Relaxed structures from a DFT study of the fcc Rh(111) / 3.6 Cl atoms per nm² / fcc Rh(111) junction

They can include metastable forms and reference structures, such as a clean host or a free molecule. Learned potentials proposed many of the starting structures, and made any amorphous part.

The stack (Cl2Rh87), relaxed in r2SCAN under constraints:
89
Lattice="8.0623 0 0 -4.0312 6.9822 0 0 0 33" pbc="T T F"
Rh 0 1.552 6.5
Rh 2.687 1.552 6.5
Rh 5.375 1.552 6.5
Rh -1.344 3.879 6.5
Rh 1.344 3.879 6.5
Rh 4.031 3.879 6.5
Rh -2.687 6.206 6.5
Rh 0 6.206 6.5
Rh 2.687 6.206 6.5
Rh 1.344 0.776 8.694
Rh 4.031 0.776 8.694
Rh 6.719 0.776 8.694
Rh 0 3.103 8.694
Rh 2.687 3.103 8.694
Rh 5.375 3.103 8.694
Rh -1.344 5.431 8.694
Rh 1.344 5.431 8.694
Rh 4.031 5.431 8.694
Rh 1.344 2.318 10.863
Rh 4.031 2.325 10.873
Rh 6.718 2.318 10.863
Rh 0 4.647 10.87
Rh 2.686 4.65 10.854
Rh 5.377 4.65 10.854
Rh -1.342 6.968 10.86
Rh 1.341 6.968 10.86
Rh 4.031 6.967 10.857
Rh 0 1.527 13.042
Rh -1.344 3.851 13.04
Rh 1.344 3.851 13.04
Rh 2.707 1.53 13.05
Rh 5.355 1.53 13.05
Rh 4.031 3.896 13.055
Rh -2.704 6.182 13.08
Rh 0 6.214 13.073
Rh 2.704 6.182 13.08
Rh 1.335 0.83 15.288
Rh 4.031 0.814 15.286
Rh 6.728 0.83 15.288
Cl -1.728 3.189 15.286
Cl 1.728 3.189 15.286
Rh -1.323 5.543 15.291
Rh 1.323 5.543 15.291
Rh 4.031 5.483 15.288
Rh 0 1.525 17.539
Rh 2.708 1.53 17.527
Rh 5.354 1.53 17.527
Rh -1.342 3.851 17.538
Rh 1.342 3.851 17.538
Rh 4.031 3.892 17.521
Rh -2.705 6.184 17.496
Rh 0 6.212 17.506
Rh 2.705 6.184 17.496
Rh 1.345 2.317 19.707
Rh 4.031 2.322 19.697
Rh 6.717 2.317 19.707
Rh 0 4.647 19.699
Rh 2.685 4.649 19.71
Rh 5.377 4.649 19.71
Rh -1.344 6.968 19.706
Rh 1.344 6.968 19.706
Rh 4.031 6.966 19.71
Rh 1.343 0.778 21.915
Rh 4.031 0.773 21.916
Rh 6.719 0.778 21.915
Rh 0 3.102 21.91
Rh 2.689 3.098 21.913
Rh 5.374 3.098 21.913
Rh -1.35 5.43 21.896
Rh 1.35 5.43 21.896
Rh 4.031 5.431 21.9
Rh 0 1.548 24.08
Rh 2.687 1.548 24.08
Rh 5.375 1.548 24.08
Rh -1.344 3.875 24.08
Rh 1.344 3.875 24.08
Rh 4.031 3.875 24.08
Rh -2.687 6.203 24.08
Rh 0 6.203 24.08
Rh 2.687 6.203 24.08
Rh 1.344 2.324 26.275
Rh 4.031 2.324 26.275
Rh 6.719 2.324 26.275
Rh 0 4.651 26.275
Rh 2.687 4.651 26.275
Rh 5.375 4.651 26.275
Rh -1.344 6.979 26.275
Rh 1.344 6.979 26.275
Rh 4.031 6.979 26.275

The stack (Cl2Rh87), relaxed in r2SCAN under constraints:
89
Lattice="8.0623 0 0 -4.0312 6.9822 0 0 0 33" pbc="T T F"
Rh 0 1.552 6.5
Rh 2.687 1.552 6.5
Rh 5.375 1.552 6.5
Rh -1.344 3.879 6.5
Rh 1.344 3.879 6.5
Rh 4.031 3.879 6.5
Rh -2.687 6.206 6.5
Rh 0 6.206 6.5
Rh 2.687 6.206 6.5
Rh 1.344 0.776 8.694
Rh 4.031 0.776 8.694
Rh 6.719 0.776 8.694
Rh 0 3.103 8.694
Rh 2.687 3.103 8.694
Rh 5.375 3.103 8.694
Rh -1.344 5.431 8.694
Rh 1.344 5.431 8.694
Rh 4.031 5.431 8.694
Rh 8.058 0.003 10.861
Rh 1.336 2.329 10.857
Rh 4.027 2.319 10.859
Rh 6.714 2.325 10.852
Rh -0.002 4.656 10.871
Rh 2.685 4.659 10.874
Rh 5.374 4.652 10.86
Rh -1.351 6.98 10.862
Rh 1.342 6.979 10.857
Rh 2.679 1.576 13.039
Rh 4.02 3.839 13.049
Rh -2.705 6.186 13.025
Rh -0.022 6.202 13.039
Rh 5.375 1.55 13.077
Rh -0.031 1.552 13.073
Rh -1.342 3.865 13.069
Rh 1.345 3.873 13.088
Rh 2.67 6.232 13.081
Rh 6.727 0.795 15.278
Rh 1.356 0.883 15.28
Rh 0 3.137 15.277
Rh 2.731 3.121 15.276
Rh 5.397 3.107 15.276
Rh 1.469 5.365 15.277
Cl -3.051 5.452 15.274
Cl -0.342 6.912 15.274
Rh -0.03 1.552 17.479
Rh 2.681 1.576 17.52
Rh 5.373 1.55 17.475
Rh 4.021 3.842 17.507
Rh -1.344 3.865 17.486
Rh 1.345 3.873 17.465
Rh -2.704 6.187 17.534
Rh -0.021 6.198 17.515
Rh 2.673 6.229 17.473
Rh 8.058 0.004 19.683
Rh 1.334 2.331 19.686
Rh 4.028 2.32 19.686
Rh 6.713 2.325 19.687
Rh -0.002 4.657 19.675
Rh 2.685 4.657 19.669
Rh 5.373 4.651 19.688
Rh -1.352 6.98 19.687
Rh 1.341 6.978 19.686
Rh 1.346 0.772 21.893
Rh 4.037 0.776 21.869
Rh 6.719 0.775 21.875
Rh 0 3.094 21.872
Rh 2.687 3.103 21.892
Rh 5.373 3.106 21.895
Rh -1.343 5.427 21.891
Rh 1.345 5.425 21.892
Rh 4.029 5.43 21.887
Rh -0.001 1.55 24.057
Rh 2.686 1.55 24.057
Rh 5.373 1.55 24.057
Rh -1.345 3.877 24.057
Rh 1.342 3.877 24.057
Rh 4.03 3.877 24.057
Rh -2.689 6.204 24.057
Rh -0.001 6.204 24.057
Rh 2.686 6.204 24.057
Rh 1.342 2.325 26.252
Rh 4.03 2.325 26.252
Rh 6.717 2.325 26.252
Rh -0.001 4.653 26.252
Rh 2.686 4.653 26.252
Rh 5.373 4.653 26.252
Rh -1.345 6.98 26.252
Rh 1.342 6.98 26.252
Rh 4.03 6.98 26.252

The stack (Cl2Rh88), relaxed in r2SCAN under constraints:
90
Lattice="8.0623 0 0 -4.0312 6.9822 0 0 0 33" pbc="T T F"
Rh 0 1.552 6.5
Rh 2.687 1.552 6.5
Rh 5.375 1.552 6.5
Rh -1.344 3.879 6.5
Rh 1.344 3.879 6.5
Rh 4.031 3.879 6.5
Rh -2.687 6.206 6.5
Rh 0 6.206 6.5
Rh 2.687 6.206 6.5
Rh 1.344 0.776 8.694
Rh 4.031 0.776 8.694
Rh 6.719 0.776 8.694
Rh 0 3.103 8.694
Rh 2.687 3.103 8.694
Rh 5.375 3.103 8.694
Rh -1.344 5.431 8.694
Rh 1.344 5.431 8.694
Rh 4.031 5.431 8.694
Rh 0 0 10.868
Rh -1.343 2.328 10.868
Rh 1.346 2.324 10.867
Rh 4.033 2.326 10.87
Rh -2.687 4.655 10.871
Rh 0 4.652 10.868
Rh 2.688 4.652 10.864
Rh -1.344 6.979 10.869
Rh 1.344 6.98 10.866
Rh -0.008 1.567 13.068
Rh 2.681 1.565 13.063
Rh 5.375 1.563 13.06
Rh -1.351 3.892 13.066
Rh 1.342 3.885 13.058
Rh 4.034 3.883 13.072
Rh -2.689 6.219 13.081
Rh -0.003 6.217 13.072
Rh 2.689 6.2 13.053
Rh 6.714 0.741 15.211
Rh 1.319 0.783 15.243
Rh 4.029 0.789 15.226
Rh -0.013 3.136 15.242
Rh 2.667 3.135 15.24
Rh 5.393 3.102 15.283
Rh -1.341 5.444 15.274
Rh 1.355 5.427 15.27
Rh 4.032 5.428 15.281
Cl 3.618 1.429 17.528
Cl 0.718 1.459 17.532
Rh 5.869 1.58 17.521
Rh 1.345 3.789 17.519
Rh 4.058 3.82 17.52
Rh -1.311 3.944 17.52
Rh -2.683 6.129 17.518
Rh 0.065 6.118 17.518
Rh 2.705 6.082 17.521
Rh 6.716 0.747 19.834
Rh 1.32 0.791 19.802
Rh 4.031 0.797 19.819
Rh -0.013 3.147 19.802
Rh 2.667 3.145 19.805
Rh 5.394 3.111 19.763
Rh 1.356 5.437 19.771
Rh 4.033 5.436 19.763
Rh -1.339 5.452 19.77
Rh -0.008 1.574 21.989
Rh 2.684 1.572 21.993
Rh 5.377 1.569 21.996
Rh -1.349 3.899 21.989
Rh 1.343 3.892 21.999
Rh 4.035 3.891 21.984
Rh -2.689 6.229 21.976
Rh -0.003 6.226 21.983
Rh 2.687 6.209 22
Rh 0.001 0.009 24.153
Rh 2.688 0.009 24.153
Rh 5.376 0.009 24.153
Rh -1.343 2.337 24.153
Rh 1.345 2.337 24.153
Rh 4.032 2.337 24.153
Rh -2.687 4.664 24.153
Rh 0.001 4.664 24.153
Rh 2.688 4.664 24.153
Rh 1.345 0.785 26.347
Rh 4.032 0.785 26.347
Rh 6.72 0.785 26.347
Rh 0.001 3.113 26.347
Rh 2.688 3.113 26.347
Rh 5.376 3.113 26.347
Rh -1.343 5.44 26.347
Rh 1.345 5.44 26.347
Rh 4.032 5.44 26.347

The stack (Cl2Rh86), relaxed in r2SCAN under constraints:
88
Lattice="8.0623 0 0 -4.0312 6.9822 0 0 0 33" pbc="T T F"
Rh 0 1.552 6.5
Rh 2.687 1.552 6.5
Rh 5.375 1.552 6.5
Rh -1.344 3.879 6.5
Rh 1.344 3.879 6.5
Rh 4.031 3.879 6.5
Rh -2.687 6.206 6.5
Rh 0 6.206 6.5
Rh 2.687 6.206 6.5
Rh 1.344 0.776 8.694
Rh 4.031 0.776 8.694
Rh 6.719 0.776 8.694
Rh 0 3.103 8.694
Rh 2.687 3.103 8.694
Rh 5.375 3.103 8.694
Rh -1.344 5.431 8.694
Rh 1.344 5.431 8.694
Rh 4.031 5.431 8.694
Rh 8.057 0.005 10.849
Rh 5.364 4.66 10.848
Rh 2.683 0.002 10.859
Rh 5.371 0.001 10.853
Rh -1.342 2.329 10.868
Rh 1.34 2.33 10.868
Rh 4.033 2.33 10.868
Rh -0.009 4.657 10.86
Rh 2.683 4.655 10.855
Rh -1.365 3.887 13.006
Rh 1.313 3.882 13.023
Rh 4 3.896 13.038
Rh 2.691 1.539 13.083
Rh 5.389 1.527 13.093
Rh -0.019 1.555 13.115
Rh -2.699 6.227 13.059
Rh -0.017 6.236 13.05
Rh 2.689 6.224 13.074
Rh 4.054 0.812 15.248
Cl -2.063 3.998 15.25
Cl 0.934 4.618 15.247
Rh 4.127 5.435 15.25
Rh 6.717 0.715 15.25
Rh 1.374 0.777 15.25
Rh 2.741 3.05 15.251
Rh 2.692 1.537 17.419
Rh 5.388 1.527 17.407
Rh -0.02 1.554 17.381
Rh -2.697 6.225 17.443
Rh 2.687 6.216 17.423
Rh -1.365 3.883 17.501
Rh 1.314 3.874 17.481
Rh 4.002 3.892 17.467
Rh -0.018 6.233 17.452
Rh 2.683 0 19.631
Rh 8.055 0.004 19.633
Rh -1.342 2.327 19.624
Rh 1.338 2.325 19.624
Rh 4.032 2.327 19.624
Rh -0.009 4.654 19.637
Rh 2.681 4.653 19.636
Rh 5.364 4.657 19.647
Rh 1.339 6.981 19.633
Rh 1.346 0.765 21.817
Rh 4.03 0.774 21.842
Rh 6.716 0.771 21.818
Rh 0 3.095 21.839
Rh 2.688 3.095 21.842
Rh 5.374 3.097 21.839
Rh -1.34 5.425 21.842
Rh 1.348 5.427 21.818
Rh 4.031 5.426 21.825
Rh -0.002 1.548 24.005
Rh 2.686 1.548 24.005
Rh 5.373 1.548 24.005
Rh -1.346 3.875 24.005
Rh 1.342 3.875 24.005
Rh 4.029 3.875 24.005
Rh -2.689 6.203 24.005
Rh -0.002 6.203 24.005
Rh 2.686 6.203 24.005
Rh 1.342 2.324 26.199
Rh 4.029 2.324 26.199
Rh 6.717 2.324 26.199
Rh -0.002 4.651 26.199
Rh 2.686 4.651 26.199
Rh 5.373 4.651 26.199
Rh -1.346 6.978 26.199
Rh 1.342 6.978 26.199
Rh 4.029 6.978 26.199

The stack (Cl2Rh89), relaxed in r2SCAN under constraints:
91
Lattice="8.0623 0 0 -4.0312 6.9822 0 0 0 33" pbc="T T F"
Rh 0 1.552 6.5
Rh 2.687 1.552 6.5
Rh 5.375 1.552 6.5
Rh -1.344 3.879 6.5
Rh 1.344 3.879 6.5
Rh 4.031 3.879 6.5
Rh -2.687 6.206 6.5
Rh 0 6.206 6.5
Rh 2.687 6.206 6.5
Rh 1.344 0.776 8.694
Rh 4.031 0.776 8.694
Rh 6.719 0.776 8.694
Rh 0 3.103 8.694
Rh 2.687 3.103 8.694
Rh 5.375 3.103 8.694
Rh -1.344 5.431 8.694
Rh 1.344 5.431 8.694
Rh 4.031 5.431 8.694
Rh 0 0.002 10.853
Rh 2.687 0.001 10.857
Rh 5.375 0.001 10.857
Rh -1.343 2.328 10.863
Rh 1.343 2.328 10.863
Rh 4.031 2.327 10.859
Rh -2.686 4.653 10.855
Rh 0 4.653 10.861
Rh 2.686 4.653 10.855
Rh 4.031 3.881 13.045
Rh 0 1.551 13.084
Rh 2.684 1.551 13.069
Rh 5.378 1.551 13.069
Rh -1.339 3.881 13.084
Rh 1.339 3.881 13.084
Rh -2.703 6.205 13.064
Rh 0 6.199 13.052
Rh 2.703 6.205 13.064
Rh 4.031 2.378 15.248
Rh -1.411 6.973 15.225
Rh 1.411 6.973 15.225
Rh 0 0.008 15.314
Rh -1.333 2.325 15.3
Rh 1.333 2.325 15.3
Rh 0 4.613 15.295
Rh 2.706 4.668 15.269
Rh 5.357 4.668 15.269
Cl 4.031 0.126 16.981
Rh 2.559 3.197 17.407
Rh 5.503 3.197 17.407
Rh 4.031 5.466 17.548
Rh 1.3 0.781 17.587
Rh 6.762 0.781 17.587
Rh 0 3.079 17.575
Rh -1.373 5.419 17.621
Rh 1.373 5.419 17.621
Cl 4.031 2.075 18.573
Rh -1.322 3.833 19.849
Rh 1.322 3.833 19.849
Rh -2.694 6.136 19.846
Rh 2.694 6.136 19.846
Rh 0 1.513 19.85
Rh 4.031 3.89 19.912
Rh 0 6.117 19.938
Rh 2.545 1.412 20.022
Rh 5.517 1.412 20.022
Rh 1.331 2.281 22.137
Rh 6.732 2.281 22.137
Rh 0 4.577 22.123
Rh 2.686 4.59 22.104
Rh 5.377 4.59 22.104
Rh -1.344 6.899 22.138
Rh 1.344 6.899 22.138
Rh 4.031 6.919 22.097
Rh 4.031 2.263 22.15
Rh 1.344 0.714 24.289
Rh 4.031 0.714 24.289
Rh 6.719 0.714 24.289
Rh 0 3.041 24.289
Rh 2.687 3.041 24.289
Rh 5.375 3.041 24.289
Rh -1.344 5.368 24.289
Rh 1.344 5.368 24.289
Rh 4.031 5.368 24.289
Rh 0 1.49 26.483
Rh 2.687 1.49 26.483
Rh 5.375 1.49 26.483
Rh -1.344 3.817 26.483
Rh 1.344 3.817 26.483
Rh 4.031 3.817 26.483
Rh -2.687 6.144 26.483
Rh 0 6.144 26.483
Rh 2.688 6.144 26.483

One of the parted halves (Cl2Rh52), relaxed in r2SCAN with the first 18 atoms held:
54
Lattice="8.0623 0 0 -4.0312 6.9822 0 0 0 33" pbc="T T F"
Rh -1.334 2.322 24.129
Rh 1.354 2.322 24.129
Rh 4.041 2.322 24.129
Rh -2.677 4.65 24.129
Rh 0.01 4.65 24.129
Rh 2.698 4.65 24.129
Rh -4.021 6.977 24.129
Rh -1.334 6.977 24.129
Rh 1.354 6.977 24.129
Rh 0.01 1.547 26.323
Rh 2.698 1.547 26.323
Rh 5.385 1.547 26.323
Rh -1.334 3.874 26.323
Rh 1.354 3.874 26.323
Rh 4.041 3.874 26.323
Rh -2.677 6.201 26.323
Rh 0.01 6.201 26.323
Rh 2.698 6.201 26.323
Cl -0.159 6.306 13.585
Cl 3.83 3.844 13.795
Rh 5.364 3.06 15.409
Rh -1.319 5.403 15.428
Rh 4.048 5.49 15.441
Rh 4.062 0.735 15.462
Rh 6.731 0.746 15.463
Rh 1.325 0.785 15.475
Rh -0.071 3.035 15.492
Rh 4.015 2.324 17.532
Rh 1.39 2.352 17.55
Rh 6.705 2.317 17.563
Rh -2.673 4.635 17.557
Rh 2.69 4.638 17.555
Rh 0.052 4.656 17.559
Rh 1.346 6.933 17.556
Rh -1.322 6.977 17.581
Rh 4.035 6.969 17.576
Rh 2.706 1.554 19.74
Rh 5.389 1.55 19.739
Rh -1.338 3.869 19.739
Rh 1.358 3.877 19.741
Rh -2.682 6.198 19.742
Rh 2.702 6.211 19.745
Rh 0.021 1.561 19.78
Rh 4.03 3.879 19.776
Rh 0.016 6.204 19.755
Rh 6.726 0.77 21.933
Rh 5.384 3.101 21.932
Rh 1.359 0.771 21.963
Rh 4.034 0.768 21.967
Rh 0.011 3.104 21.965
Rh 2.693 3.1 21.961
Rh -1.332 5.429 21.96
Rh 1.352 5.427 21.965
Rh 4.044 5.428 21.968

One of the parted halves (Cl2Rh43), relaxed in r2SCAN with the first 18 atoms held:
45
Lattice="8.0623 0 0 -4.0312 6.9822 0 0 0 33" pbc="T T F"
Rh 0 1.552 6.5
Rh 2.687 1.552 6.5
Rh 5.375 1.552 6.5
Rh -1.344 3.879 6.5
Rh 1.344 3.879 6.5
Rh 4.031 3.879 6.5
Rh -2.687 6.206 6.5
Rh 0 6.206 6.5
Rh 2.687 6.206 6.5
Rh 1.344 0.776 8.694
Rh 4.031 0.776 8.694
Rh 6.719 0.776 8.694
Rh 0 3.103 8.694
Rh 2.687 3.103 8.694
Rh 5.375 3.103 8.694
Rh -1.344 5.431 8.694
Rh 1.344 5.431 8.694
Rh 4.031 5.431 8.694
Rh -1.339 2.33 10.841
Rh 0.004 0.001 10.865
Rh 2.691 0.002 10.851
Rh 5.378 0 10.88
Rh 1.342 2.317 10.871
Rh 4.035 2.328 10.879
Rh -2.684 4.657 10.866
Rh -0.006 4.657 10.872
Rh 2.688 4.654 10.871
Rh 1.357 3.887 13.036
Rh -2.706 6.197 13.048
Rh 5.356 1.542 13.061
Rh 0.037 1.556 13.064
Rh 2.688 1.572 13.077
Rh -1.324 3.908 13.066
Rh 3.996 3.871 13.073
Rh 0.015 6.198 13.078
Rh 2.665 6.181 13.072
Rh 1.289 0.739 15.197
Rh 4.088 0.806 15.169
Rh 6.741 0.843 15.166
Rh 0.037 3.126 15.226
Rh 5.44 3.089 15.167
Rh -1.402 5.402 15.195
Rh 3.935 5.376 15.219
Cl 1.993 4.255 16.121
Cl 2.764 0.044 17.006

One of the parted halves (ClRh36), relaxed in r2SCAN with the first 18 atoms held:
37
Lattice="8.0623 0 0 -4.0312 6.9822 0 0 0 33" pbc="T T F"
Rh 0 1.552 6.5
Rh 2.687 1.552 6.5
Rh 5.375 1.552 6.5
Rh -1.344 3.879 6.5
Rh 1.344 3.879 6.5
Rh 4.031 3.879 6.5
Rh -2.687 6.206 6.5
Rh 0 6.206 6.5
Rh 2.687 6.206 6.5
Rh 1.344 0.776 8.694
Rh 4.031 0.776 8.694
Rh 6.719 0.776 8.694
Rh 0 3.103 8.694
Rh 2.687 3.103 8.694
Rh 5.375 3.103 8.694
Rh -1.344 5.431 8.694
Rh 1.344 5.431 8.694
Rh 4.031 5.431 8.694
Rh -1.343 2.328 10.837
Rh 1.343 2.328 10.837
Rh 0 4.652 10.836
Rh 2.691 4.657 10.839
Rh 5.371 4.657 10.839
Rh 4.031 6.978 10.839
Rh 4.031 2.342 10.872
Rh -1.357 6.973 10.87
Rh 1.357 6.973 10.87
Rh 0 1.584 12.999
Rh 2.685 1.552 13.001
Rh 5.377 1.552 13.001
Rh 4.031 3.833 13.045
Rh -1.318 3.866 12.998
Rh 1.318 3.866 12.998
Rh -2.645 6.232 13.045
Rh 0 6.205 13.001
Rh 2.645 6.231 13.045
Cl 4.031 5.431 14.87

One of the parted halves (Rh36), relaxed in r2SCAN with the first 18 atoms held:
36
Lattice="8.0623 0 0 -4.0312 6.9822 0 0 0 33" pbc="T T F"
Rh 0 1.552 6.5
Rh 2.687 1.552 6.5
Rh 5.375 1.552 6.5
Rh -1.344 3.879 6.5
Rh 1.344 3.879 6.5
Rh 4.031 3.879 6.5
Rh -2.687 6.206 6.5
Rh 0 6.206 6.5
Rh 2.687 6.206 6.5
Rh 1.344 0.776 8.694
Rh 4.031 0.776 8.694
Rh 6.719 0.776 8.694
Rh 0 3.103 8.694
Rh 2.687 3.103 8.694
Rh 5.375 3.103 8.694
Rh -1.344 5.431 8.694
Rh 1.344 5.431 8.694
Rh 4.031 5.431 8.694
Rh 0 0 10.844
Rh 2.687 0 10.844
Rh 5.375 0 10.844
Rh -1.344 2.327 10.844
Rh 1.344 2.327 10.844
Rh 4.031 2.327 10.844
Rh -2.687 4.655 10.844
Rh 0 4.655 10.844
Rh 2.687 4.655 10.844
Rh 0 1.553 13.006
Rh 2.687 1.553 13.006
Rh 5.375 1.553 13.006
Rh -1.344 3.881 13.006
Rh 1.343 3.88 13.006
Rh 4.031 3.88 13.006
Rh -2.687 6.208 13.006
Rh 0 6.208 13.006
Rh 2.687 6.208 13.006

One of the parted halves (Cl2Rh52), relaxed in r2SCAN with the first 18 atoms held:
54
Lattice="8.0623 0 0 -4.0312 6.9822 0 0 0 33" pbc="T T F"
Rh -1.334 2.322 24.129
Rh 1.354 2.322 24.129
Rh 4.041 2.322 24.129
Rh -2.677 4.65 24.129
Rh 0.01 4.65 24.129
Rh 2.698 4.65 24.129
Rh -4.021 6.977 24.129
Rh -1.334 6.977 24.129
Rh 1.354 6.977 24.129
Rh 0.01 1.547 26.323
Rh 2.698 1.547 26.323
Rh 5.385 1.547 26.323
Rh -1.334 3.874 26.323
Rh 1.354 3.874 26.323
Rh 4.041 3.874 26.323
Rh -2.677 6.201 26.323
Rh 0.01 6.201 26.323
Rh 2.698 6.201 26.323
Cl 5.311 1.5 13.62
Cl 2.047 4.275 14.498
Rh 6.781 0.803 15.433
Rh 5.442 3.124 15.434
Rh 0.103 3.15 15.409
Rh 4.007 5.405 15.404
Rh 1.334 0.708 15.458
Rh 3.986 0.741 15.462
Rh -1.398 5.437 15.46
Rh 2.713 0.003 17.57
Rh -1.311 2.335 17.578
Rh 1.379 2.346 17.558
Rh 4.025 2.328 17.554
Rh 2.682 4.643 17.594
Rh 5.366 4.625 17.56
Rh 0.046 4.66 17.555
Rh 1.351 6.959 17.553
Rh 4.011 6.974 17.563
Rh 2.697 1.546 19.74
Rh -1.336 3.874 19.749
Rh 1.355 3.875 19.744
Rh 4.046 3.872 19.743
Rh 0.009 6.201 19.74
Rh 2.699 6.207 19.745
Rh 0.009 1.544 19.751
Rh 5.382 1.544 19.76
Rh -2.683 6.197 19.786
Rh 6.731 0.769 21.935
Rh 5.382 3.104 21.935
Rh 1.357 0.774 21.965
Rh 4.04 0.771 21.961
Rh 0.01 3.099 21.958
Rh 2.692 3.098 21.959
Rh -1.33 5.428 21.965
Rh 1.351 5.423 21.959
Rh 4.037 5.424 21.97

One of the parted halves (Cl2Rh43), relaxed in r2SCAN with the first 18 atoms held:
45
Lattice="8.0623 0 0 -4.0312 6.9822 0 0 0 33" pbc="T T F"
Rh 0 1.552 6.5
Rh 2.687 1.552 6.5
Rh 5.375 1.552 6.5
Rh -1.344 3.879 6.5
Rh 1.344 3.879 6.5
Rh 4.031 3.879 6.5
Rh -2.687 6.206 6.5
Rh 0 6.206 6.5
Rh 2.687 6.206 6.5
Rh 1.344 0.776 8.694
Rh 4.031 0.776 8.694
Rh 6.719 0.776 8.694
Rh 0 3.103 8.694
Rh 2.687 3.103 8.694
Rh 5.375 3.103 8.694
Rh -1.344 5.431 8.694
Rh 1.344 5.431 8.694
Rh 4.031 5.431 8.694
Rh -1.339 2.33 10.841
Rh 0.004 0.002 10.865
Rh 2.691 0.002 10.851
Rh 5.378 0 10.88
Rh 1.342 2.317 10.871
Rh 4.035 2.328 10.879
Rh -2.683 4.657 10.866
Rh -0.006 4.657 10.872
Rh 2.688 4.654 10.871
Rh 1.358 3.888 13.035
Rh -2.705 6.197 13.047
Rh 5.356 1.542 13.061
Rh 0.037 1.556 13.065
Rh 2.688 1.572 13.077
Rh -1.324 3.908 13.066
Rh 3.996 3.871 13.073
Rh 0.015 6.198 13.078
Rh 2.665 6.181 13.072
Rh 1.289 0.739 15.196
Rh 4.088 0.806 15.169
Rh 6.741 0.843 15.166
Rh 0.035 3.125 15.226
Rh 5.439 3.09 15.167
Rh -1.402 5.402 15.195
Rh 3.935 5.376 15.219
Cl 1.993 4.257 16.12
Cl 2.766 0.042 17.006

One of the parted halves (Rh45), relaxed in r2SCAN with the first 18 atoms held:
45
Lattice="8.0623 0 0 -4.0312 6.9822 0 0 0 33" pbc="T T F"
Rh -1.334 2.322 24.129
Rh 1.354 2.322 24.129
Rh 4.041 2.322 24.129
Rh -2.677 4.65 24.129
Rh 0.01 4.65 24.129
Rh 2.698 4.65 24.129
Rh -4.021 6.977 24.129
Rh -1.334 6.977 24.129
Rh 1.354 6.977 24.129
Rh 0.01 1.547 26.323
Rh 2.698 1.547 26.323
Rh 5.385 1.547 26.323
Rh -1.334 3.874 26.323
Rh 1.354 3.874 26.323
Rh 4.041 3.874 26.323
Rh -2.677 6.201 26.323
Rh 0.01 6.201 26.323
Rh 2.698 6.201 26.323
Rh -1.335 2.318 17.602
Rh 1.354 2.32 17.602
Rh 4.043 2.318 17.602
Rh -2.676 4.648 17.601
Rh 0.011 4.645 17.601
Rh 2.697 4.647 17.602
Rh -4.02 6.973 17.602
Rh -1.335 6.974 17.602
Rh 1.355 6.976 17.602
Rh 0.01 1.546 19.754
Rh 2.698 1.546 19.753
Rh 5.385 1.545 19.753
Rh -1.333 3.874 19.753
Rh 1.354 3.873 19.752
Rh 4.042 3.872 19.753
Rh -2.678 6.2 19.753
Rh 0.011 6.2 19.753
Rh 2.698 6.2 19.753
Rh 1.354 0.77 21.945
Rh 4.041 0.77 21.944
Rh 6.728 0.771 21.944
Rh 0.01 3.098 21.944
Rh 2.697 3.098 21.944
Rh 5.385 3.098 21.944
Rh -1.334 5.426 21.944
Rh 1.354 5.425 21.944
Rh 4.041 5.425 21.944

One of the parted halves (ClRh36), relaxed in r2SCAN with the first 18 atoms held:
37
Lattice="8.0623 0 0 -4.0312 6.9822 0 0 0 33" pbc="T T F"
Rh 0 1.552 6.5
Rh 2.687 1.552 6.5
Rh 5.375 1.552 6.5
Rh -1.344 3.879 6.5
Rh 1.344 3.879 6.5
Rh 4.031 3.879 6.5
Rh -2.687 6.206 6.5
Rh 0 6.206 6.5
Rh 2.687 6.206 6.5
Rh 1.344 0.776 8.694
Rh 4.031 0.776 8.694
Rh 6.719 0.776 8.694
Rh 0 3.103 8.694
Rh 2.687 3.103 8.694
Rh 5.375 3.103 8.694
Rh -1.344 5.431 8.694
Rh 1.344 5.431 8.694
Rh 4.031 5.431 8.694
Rh 0.004 0.002 10.839
Rh 2.684 0.002 10.839
Rh 1.344 2.323 10.839
Rh 0 4.655 10.837
Rh 2.687 4.655 10.837
Rh 1.344 6.979 10.836
Rh -1.33 2.319 10.87
Rh 4.018 2.319 10.87
Rh -2.687 4.669 10.872
Rh 5.375 1.55 13.002
Rh -0.042 1.577 13.045
Rh 2.73 1.576 13.045
Rh -1.341 3.88 13.001
Rh 1.344 3.911 12.999
Rh 4.029 3.88 13.001
Rh -2.687 6.16 13.045
Rh 0.025 6.193 12.998
Rh 2.662 6.194 12.998
Cl 1.344 0.776 14.87

One of the parted halves (ClRh52), relaxed in r2SCAN with the first 18 atoms held:
53
Lattice="8.0623 0 0 -4.0312 6.9822 0 0 0 33" pbc="T T F"
Rh -1.334 2.322 24.129
Rh 1.354 2.322 24.129
Rh 4.041 2.322 24.129
Rh -2.677 4.65 24.129
Rh 0.01 4.65 24.129
Rh 2.698 4.65 24.129
Rh -4.021 6.977 24.129
Rh -1.334 6.977 24.129
Rh 1.354 6.977 24.129
Rh 0.01 1.547 26.323
Rh 2.698 1.547 26.323
Rh 5.385 1.547 26.323
Rh -1.334 3.874 26.323
Rh 1.354 3.874 26.323
Rh 4.041 3.874 26.323
Rh -2.677 6.201 26.323
Rh 0.01 6.201 26.323
Rh 2.698 6.201 26.323
Cl 2.643 6.074 13.742
Rh 6.689 0.769 15.396
Rh 4.142 5.409 15.417
Rh 1.383 0.78 15.46
Rh 3.998 0.835 15.491
Rh -0.066 3.037 15.491
Rh 5.363 3.089 15.462
Rh -1.314 5.409 15.477
Rh 1.346 6.936 17.545
Rh 1.383 2.346 17.554
Rh 3.995 2.341 17.559
Rh 6.711 2.299 17.556
Rh 2.687 4.642 17.552
Rh 5.372 4.643 17.576
Rh 0.054 4.651 17.554
Rh -1.326 6.976 17.587
Rh 4.02 6.972 17.582
Rh 0.007 1.552 19.74
Rh 5.388 1.555 19.739
Rh 1.36 3.875 19.741
Rh 4.051 3.873 19.746
Rh -2.683 6.199 19.749
Rh 0.018 6.204 19.748
Rh 2.695 6.204 19.744
Rh 2.704 1.549 19.755
Rh -1.315 3.877 19.779
Rh 6.73 0.772 21.931
Rh 5.382 3.102 21.936
Rh 1.356 0.772 21.961
Rh 4.037 0.769 21.968
Rh 0.019 3.101 21.961
Rh 2.699 3.1 21.963
Rh -1.331 5.433 21.962
Rh 1.356 5.426 21.961
Rh 4.043 5.431 21.968
